Relaxed structures: P42/mnm MoO2(100) on F-43m CdTe(110)

9 cells of MoO2(100) on 4 of CdTe(110), with [001] along [1-1-2]; the film is strained by +2.3% and −1.5% in the plane and −1.0% along its normal. The learned potential PET-MAD placed the film on the substrate, for up to three pairs of terminations. DFT then relaxed up to 6 Å on each side of the interface, with the rest of the substrate held and the rest of the film rigid, and the same atoms of each slab alone.

The interface (40 Cd, 45 Mo, 90 O and 40 Te atoms), relaxed in r2SCAN+rVV10:
215
Lattice="4.6152 6.5269 0 -13.8457 6.5269 0 0 0 50.4" pbc="T T F"
Te -9.233 5.041 7.047
Te -4.618 5.041 7.047
Te -0.002 5.041 7.047
Te -9.233 11.568 7.047
Cd -6.927 3.733 7.853
Cd -2.311 3.733 7.853
Cd 2.304 3.733 7.853
Cd -6.927 10.26 7.853
Cd -9.232 6.459 9.467
Cd -4.616 6.459 9.467
Cd -0.001 6.459 9.467
Cd -9.232 12.986 9.467
Te -2.31 1.579 9.595
Te -11.541 8.105 9.595
Te -6.926 8.105 9.595
Te -2.31 8.105 9.595
Cd -6.923 3.263 11.857
Cd -2.308 3.264 11.857
Cd 2.308 3.264 11.857
Te -9.23 4.895 11.857
Te -4.615 4.895 11.857
Te 0 4.895 11.857
Cd -6.923 9.79 11.857
Te -9.23 11.422 11.857
Cd 0 0 14.165
Te -2.308 1.632 14.165
Cd -9.23 6.527 14.165
Cd -4.615 6.527 14.165
Cd 0 6.527 14.165
Te -11.538 8.159 14.165
Te -6.923 8.159 14.165
Te -2.308 8.159 14.165
Cd -6.923 3.264 16.473
Cd -2.308 3.264 16.473
Cd 2.308 3.264 16.473
Te -9.23 4.895 16.473
Te -4.615 4.895 16.473
Te 0 4.895 16.473
Cd -6.923 9.79 16.473
Te -9.23 11.422 16.473
Cd 0 0 18.78
Te -2.308 1.632 18.78
Cd -9.23 6.527 18.78
Cd -4.615 6.527 18.78
Cd 0 6.527 18.78
Te -11.538 8.159 18.78
Te -6.923 8.159 18.78
Te -2.308 8.159 18.78
Cd -6.923 3.263 21.088
Cd -2.308 3.264 21.088
Cd 2.308 3.263 21.088
Te -9.23 4.895 21.088
Te -4.615 4.895 21.088
Te 0 4.895 21.088
Cd -6.923 9.79 21.088
Te -9.23 11.422 21.088
Cd 0 0 23.395
Te -2.308 1.632 23.395
Cd -9.23 6.527 23.395
Cd -4.615 6.527 23.395
Cd 0 6.527 23.395
Te -11.538 8.159 23.395
Te -6.923 8.159 23.395
Te -2.308 8.159 23.395
Te -9.265 4.848 25.641
Te -4.596 4.78 25.592
Te 0.017 4.847 25.687
Cd -2.343 9.751 25.742
Te -9.259 11.418 25.719
Cd -2.275 3.161 25.825
Cd -11.523 9.686 25.842
Cd -6.962 9.743 25.76
Cd -4.568 6.913 27.33
Cd -0.026 7.009 27.444
Cd -9.235 6.891 27.519
Cd -0.047 0.447 27.598
Te -6.88 8.212 28.074
Te -2.357 8.338 28.119
Te -2.357 1.811 28.284
Te -11.514 8.249 28.269
O 0.104 1.816 30.911
O 1.589 4.04 30.924
O -4.025 4.745 30.918
O -9.601 5.426 30.907
O 3.261 6.112 30.896
O -2.397 6.837 30.913
O -8.145 7.644 30.938
O -0.851 9.03 30.906
O -6.595 9.826 30.932
Mo -0.396 0.542 32.268
Mo 1.131 2.727 32.256
Mo -4.497 3.445 32.262
Mo 2.675 4.896 32.265
Mo -2.967 5.615 32.273
Mo -8.613 6.347 32.278
Mo -1.413 7.791 32.272
Mo -7.081 8.536 32.273
Mo -5.531 10.703 32.271
O -2.693 3.797 33.005
O -8.334 4.524 33.004
O -1.156 5.977 33.019
O -6.803 6.704 32.997
O -12.445 7.425 33.003
O 0.379 8.15 33.019
O -5.265 8.883 32.999
O -10.903 9.605 32.995
O -9.359 11.778 33.012
O -1.522 1.334 33.464
O 0.027 3.503 33.475
O -5.617 4.231 33.465
O 1.564 5.688 33.471
O -4.083 6.416 33.465
O -9.727 7.137 33.479
O -2.547 8.588 33.456
O -8.184 9.311 33.484
O -6.643 11.49 33.479
Mo -1.673 3.072 34.634
Mo -7.315 3.8 34.627
Mo -0.134 5.251 34.634
Mo -5.777 5.976 34.628
Mo -11.421 6.706 34.634
Mo 1.405 7.429 34.635
Mo -4.237 8.156 34.629
Mo -9.885 8.879 34.635
Mo -8.343 11.06 34.635
O -3.369 2.644 35.628
O -1.831 4.818 35.625
O -7.474 5.546 35.622
O -13.116 6.272 35.628
O -0.292 6.993 35.628
O -5.937 7.722 35.621
O -11.58 8.45 35.625
O -4.396 9.897 35.623
O -10.041 10.624 35.625
O -0.547 2.278 35.941
O -6.188 3.004 35.937
O 0.992 4.456 35.941
O -4.651 5.181 35.937
O -10.295 5.909 35.943
O 2.53 6.631 35.942
O -3.112 7.358 35.937
O -8.757 8.084 35.942
O -7.217 10.261 35.943
Mo -0.411 0.551 37.02
Mo 1.128 2.726 37.02
Mo -4.513 3.452 37.02
Mo 2.666 4.902 37.02
Mo -2.975 5.627 37.02
Mo -8.616 6.353 37.02
Mo -1.436 7.803 37.02
Mo -7.077 8.528 37.02
Mo -5.539 10.704 37.02
O -2.869 3.924 38.132
O -8.51 4.65 38.132
O -1.331 6.1 38.132
O -6.972 6.825 38.132
O -12.613 7.55 38.132
O 0.208 8.276 38.132
O -5.433 9.001 38.132
O -11.074 9.726 38.132
O -9.536 11.902 38.132
O -1.584 1.382 38.381
O -0.045 3.558 38.381
O -5.686 4.283 38.381
O 1.493 5.733 38.381
O -4.148 6.459 38.381
O -9.788 7.184 38.381
O -2.609 8.634 38.381
O -8.25 9.36 38.381
O -6.712 11.535 38.381
Mo -1.704 3.099 39.406
Mo -7.345 3.825 39.406
Mo -0.166 5.275 39.406
Mo -5.807 6 39.406
Mo -11.448 6.726 39.406
Mo 1.372 7.451 39.406
Mo -4.269 8.176 39.406
Mo -9.909 8.901 39.406
Mo -8.371 11.077 39.406
O -3.328 2.615 40.606
O -1.79 4.791 40.606
O -7.43 5.516 40.606
O -13.071 6.241 40.606
O -0.251 6.966 40.606
O -5.892 7.691 40.606
O -11.533 8.417 40.606
O -4.354 9.867 40.606
O -9.994 10.592 40.606
O -0.574 2.296 40.911
O -6.215 3.021 40.911
O 0.964 4.472 40.911
O -4.677 5.197 40.911
O -10.318 5.922 40.911
O 2.502 6.647 40.911
O -3.138 7.372 40.911
O -8.779 8.098 40.911
O -7.241 10.273 40.911
Mo -0.391 0.536 41.793
Mo 1.147 2.712 41.793
Mo -4.494 3.437 41.793
Mo 2.686 4.888 41.793
Mo -2.955 5.613 41.793
Mo -8.596 6.338 41.793
Mo -1.417 7.788 41.793
Mo -7.057 8.514 41.793
Mo -5.519 10.689 41.793
O 0.491 1.548 43.152
O 2.029 3.724 43.152
O -3.612 4.449 43.152
O -9.253 5.174 43.152
O 3.567 5.899 43.152
O -2.073 6.625 43.152
O -7.714 7.35 43.152
O -0.535 8.8 43.152
O -6.176 9.525 43.152

The strained slab of P42/mnm MoO2(100) alone (45 Mo and 90 O atoms), relaxed in r2SCAN+rVV10:
135
Lattice="4.6152 6.5269 0 -13.8457 6.5269 0 0 0 25.6" pbc="T T F"
O 0.129 1.789 6.683
O 1.667 3.965 6.683
O -3.974 4.69 6.683
O -9.614 5.416 6.683
O 3.206 6.141 6.683
O -2.435 6.866 6.683
O -8.075 7.591 6.682
O -0.896 9.041 6.683
O -6.537 9.767 6.683
Mo -0.427 0.551 8.043
Mo 1.111 2.727 8.043
Mo -4.53 3.452 8.043
Mo 2.649 4.903 8.043
Mo -2.991 5.628 8.043
Mo -8.632 6.354 8.043
Mo -1.453 7.804 8.043
Mo -7.094 8.529 8.043
Mo -5.556 10.704 8.043
O -2.747 3.824 8.824
O -8.388 4.549 8.824
O -1.208 5.999 8.824
O -6.849 6.724 8.824
O -12.49 7.45 8.824
O 0.33 8.175 8.824
O -5.31 8.9 8.824
O -10.952 9.625 8.824
O -9.413 11.801 8.824
O -1.573 1.362 9.209
O -0.035 3.538 9.209
O -5.676 4.263 9.209
O 1.503 5.713 9.209
O -4.138 6.439 9.209
O -9.778 7.164 9.209
O -2.599 8.614 9.209
O -8.24 9.339 9.209
O -6.702 11.515 9.209
Mo -1.683 3.071 10.41
Mo -7.324 3.796 10.41
Mo -0.145 5.247 10.41
Mo -5.786 5.972 10.41
Mo -11.426 6.697 10.41
Mo 1.394 7.422 10.41
Mo -4.247 8.147 10.41
Mo -9.888 8.873 10.41
Mo -8.35 11.048 10.41
O -3.371 2.633 11.417
O -1.833 4.808 11.417
O -7.473 5.534 11.417
O -13.114 6.259 11.417
O -0.294 6.984 11.417
O -5.935 7.709 11.417
O -11.576 8.434 11.417
O -4.397 9.885 11.417
O -10.038 10.61 11.417
O -0.544 2.266 11.704
O -6.185 2.991 11.704
O 0.994 4.442 11.704
O -4.647 5.167 11.704
O -10.288 5.892 11.704
O 2.533 6.617 11.704
O -3.108 7.343 11.704
O -8.749 8.068 11.704
O -7.211 10.243 11.704
Mo -0.416 0.543 12.796
Mo 1.122 2.718 12.796
Mo -4.519 3.443 12.796
Mo 2.66 4.894 12.796
Mo -2.98 5.619 12.796
Mo -8.621 6.344 12.796
Mo -1.442 7.795 12.796
Mo -7.083 8.52 12.796
Mo -5.544 10.696 12.796
O -2.875 3.916 13.908
O -8.516 4.641 13.908
O -1.336 6.092 13.908
O -6.977 6.817 13.908
O -12.618 7.542 13.908
O 0.202 8.268 13.908
O -5.439 8.993 13.908
O -11.08 9.718 13.908
O -9.541 11.893 13.908
O -1.589 1.374 14.157
O -0.051 3.55 14.157
O -5.691 4.275 14.157
O 1.488 5.725 14.157
O -4.153 6.45 14.157
O -9.794 7.176 14.157
O -2.615 8.626 14.157
O -8.255 9.351 14.157
O -6.717 11.527 14.157
Mo -1.71 3.091 15.182
Mo -7.351 3.817 15.182
Mo -0.172 5.267 15.182
Mo -5.812 5.992 15.182
Mo -11.453 6.717 15.182
Mo 1.367 7.443 15.182
Mo -4.274 8.168 15.182
Mo -9.915 8.893 15.182
Mo -8.376 11.069 15.182
O -3.333 2.607 16.382
O -1.795 4.782 16.382
O -7.436 5.508 16.382
O -13.077 6.233 16.382
O -0.257 6.958 16.382
O -5.898 7.683 16.382
O -11.538 8.409 16.382
O -4.359 9.859 16.382
O -10 10.584 16.382
O -0.58 2.288 16.688
O -6.221 3.013 16.688
O 0.958 4.463 16.688
O -4.682 5.189 16.688
O -10.323 5.914 16.688
O 2.497 6.639 16.688
O -3.144 7.364 16.688
O -8.785 8.089 16.688
O -7.246 10.265 16.688
Mo -0.397 0.528 17.569
Mo 1.142 2.704 17.569
Mo -4.499 3.429 17.569
Mo 2.68 4.879 17.569
Mo -2.961 5.605 17.569
Mo -8.601 6.33 17.569
Mo -1.422 7.78 17.569
Mo -7.063 8.505 17.569
Mo -5.525 10.681 17.569
O 0.485 1.54 18.928
O 2.024 3.715 18.928
O -3.617 4.441 18.928
O -9.258 5.166 18.928
O 3.562 5.891 18.928
O -2.079 6.616 18.928
O -7.72 7.341 18.928
O -0.54 8.792 18.928
O -6.181 9.517 18.928
